Relaxed crystal structures

Ba4Cu2Sc2O9 (Pmmm), relaxed in r2SCAN:
{"group": "Pmmm", "cell": {"a": 8.262, "b": 4.117, "c": 7.946}, "sites": [["Ba", "4x", 0.2385, 0.5, 0.2631], ["Cu", "1a", 0, 0, 0], ["Cu", "1b", 0.5, 0, 0], ["Sc", "1c", 0, 0, 0.5], ["Sc", "1d", 0.5, 0, 0.5], ["O", "1e", 0, 0.5, 0], ["O", "1g", 0, 0.5, 0.5], ["O", "1h", 0.5, 0.5, 0.5], ["O", "2j", 0.2497, 0, 0.5], ["O", "2q", 0, 0, 0.2294], ["O", "2s", 0.5, 0, 0.2201]]}
